Relaxed structures: I4/mmm TiAl3(112) on Fm-3m La(100)

1 cell of TiAl3(112) on 2 of La(100), with [1-10] along [001]; the film is strained by +4.0% and −2.6% in the plane and −0.3% along its normal. The learned potential PET-MAD placed the film on the substrate, for up to three pairs of terminations. DFT then relaxed up to 6 Å on each side of the interface, with the rest of the substrate held and the rest of the film rigid, and the same atoms of each slab alone.

The interface (18 Al, 10 La and 6 Ti atoms), relaxed in r2SCAN+rVV10:
34
Lattice="3.7156 3.7156 0 -3.7156 3.7156 0 0 0 38.4" pbc="T T F"
La 0.005 3.695 7.015
La 0.005 7.411 7.015
La -1.851 5.562 9.363
La 1.865 5.562 9.363
La 0 0 12.081
La 0 3.716 12.081
La -1.888 1.888 14.648
La -1.836 5.547 14.738
La -0.017 3.722 17.328
La 0.036 7.383 17.565
Al 1.248 2.45 19.862
Al -1.718 3.533 20.082
Ti 2.828 4.586 20.077
Al 0.166 5.419 20.082
Al 0.898 0.931 22.291
Al 2.767 2.799 22.291
Ti 0.008 3.691 22.253
Al 1.828 5.587 22.327
Al -0.136 1.99 24.562
Al 1.713 3.839 24.561
Al -1.073 4.767 24.561
Ti 0.787 6.625 24.562
Ti 1.586 2.111 26.836
Al -1.204 3.039 26.836
Al 3.442 3.968 26.835
Al 0.663 4.907 26.836
Al 0.556 3.143 29.066
Al -2.251 4.107 29.102
Al -0.407 5.95 29.101
Ti 2.376 5.039 29.16
Ti -0.481 4.18 31.289
Al 0.413 1.469 31.372
Al 2.228 3.282 31.37
Al 1.183 6.231 31.406

The strained slab of I4/mmm TiAl3(112) alone (18 Al and 6 Ti atoms), relaxed in r2SCAN+rVV10:
24
Lattice="3.7156 3.7156 0 -3.7156 3.7156 0 0 0 25.6" pbc="T T F"
Al 1.177 2.515 7.03
Al -1.779 3.56 7.107
Al 0.132 5.476 7.108
Ti 2.852 4.556 7.226
Ti -0.003 3.699 9.316
Al 0.897 0.922 9.397
Al 2.772 2.797 9.399
Al 1.813 5.598 9.43
Al -0.139 1.991 11.664
Al 1.71 3.84 11.664
Al -1.076 4.768 11.663
Ti 0.784 6.626 11.664
Ti 1.583 2.111 13.938
Al -1.207 3.04 13.938
Al 3.439 3.969 13.937
Al 0.66 4.907 13.938
Al 0.553 3.143 16.168
Al -2.254 4.108 16.204
Al -0.41 5.951 16.203
Ti 2.373 5.04 16.262
Ti -0.484 4.181 18.392
Al 0.41 1.47 18.474
Al 2.225 3.283 18.473
Al 1.18 6.232 18.508
